Relaxed crystal structures

Cs2KYI6 (Fm-3m), relaxed in r2SCAN:
{"group": "Fm-3m", "cell": {"a": 12.68}, "sites": [["Cs", "8c", 0.25, 0.25, 0.25], ["K", "4a", 0, 0, 0], ["Y", "4b", 0.5, 0.5, 0.5], ["I", "24e", 0.2625, 0, 0]]}

Cs2KYCl6 (Fm-3m), relaxed in r2SCAN:
{"group": "Fm-3m", "cell": {"a": 11.185}, "sites": [["Cs", "8c", 0.25, 0.25, 0.25], ["K", "4a", 0, 0, 0], ["Y", "4b", 0.5, 0.5, 0.5], ["Cl", "24e", 0.2654, 0, 0]]}

Cs2KLaCl6 (Fm-3m), relaxed in r2SCAN:
{"group": "Fm-3m", "cell": {"a": 11.48}, "sites": [["Cs", "8c", 0.25, 0.25, 0.25], ["K", "4a", 0, 0, 0], ["La", "4b", 0.5, 0.5, 0.5], ["Cl", "24e", 0.2589, 0, 0]]}

Cs2BaSrCl6 (Fm-3m), relaxed in r2SCAN:
{"group": "Fm-3m", "cell": {"a": 11.649}, "sites": [["Cs", "8c", 0.25, 0.25, 0.25], ["Ba", "4a", 0, 0, 0], ["Sr", "4b", 0.5, 0.5, 0.5], ["Cl", "24e", 0.2564, 0, 0]]}

Cs2NaLaBr6 (Fm-3m), relaxed in r2SCAN:
{"group": "Fm-3m", "cell": {"a": 11.597}, "sites": [["Cs", "8c", 0.25, 0.25, 0.25], ["Na", "4a", 0, 0, 0], ["La", "4b", 0.5, 0.5, 0.5], ["Br", "24e", 0.2485, 0, 0]]}

Cs2RbCeCl6 (Fm-3m), relaxed in r2SCAN:
{"group": "Fm-3m", "cell": {"a": 11.669}, "sites": [["Cs", "8c", 0.25, 0.25, 0.25], ["Rb", "4a", 0, 0, 0], ["Ce", "4b", 0.5, 0.5, 0.5], ["Cl", "24e", 0.2652, 0, 0]]}

Cs3LuCl6 (Fm-3m), relaxed in r2SCAN:
{"group": "Fm-3m", "cell": {"a": 11.628}, "sites": [["Cs", "8c", 0.25, 0.25, 0.25], ["Cs", "4a", 0, 0, 0], ["Lu", "4b", 0.5, 0.5, 0.5], ["Cl", "24e", 0.2786, 0, 0]]}

Cs2BaEuCl6 (Fm-3m), relaxed in r2SCAN:
{"group": "Fm-3m", "cell": {"a": 11.609}, "sites": [["Cs", "8c", 0.25, 0.25, 0.25], ["Ba", "4a", 0, 0, 0], ["Eu", "4b", 0.5, 0.5, 0.5], ["Cl", "24e", 0.2573, 0, 0]]}

Cs2BaSrCl6 (P21/c), no spin, relaxed in r2SCAN:
{"group": "P2_1/n", "cell": {"a": 7.98, "b": 8.27, "c": 11.446, "beta": 89.79}, "sites": [["Ba", "2a", 0, 0, 0], ["Sr", "2d", 0, 0, 0.5], ["Cs", "4e", 0.4822, 0.0578, 0.2497], ["Cl", "4e", -0.0883, -0.0268, 0.2573], ["Cl", "4e", 0.2103, 0.3008, 0.0458], ["Cl", "4e", 0.3042, -0.2127, 0.0476]]}

Cs2LaInCl6 (Fm-3m), relaxed in r2SCAN:
{"group": "Fm-3m", "cell": {"a": 11.595}, "sites": [["Cs", "8c", 0.25, 0.25, 0.25], ["In", "4a", 0, 0, 0], ["La", "4b", 0.5, 0.5, 0.5], ["Cl", "24e", 0.2612, 0, 0]]}
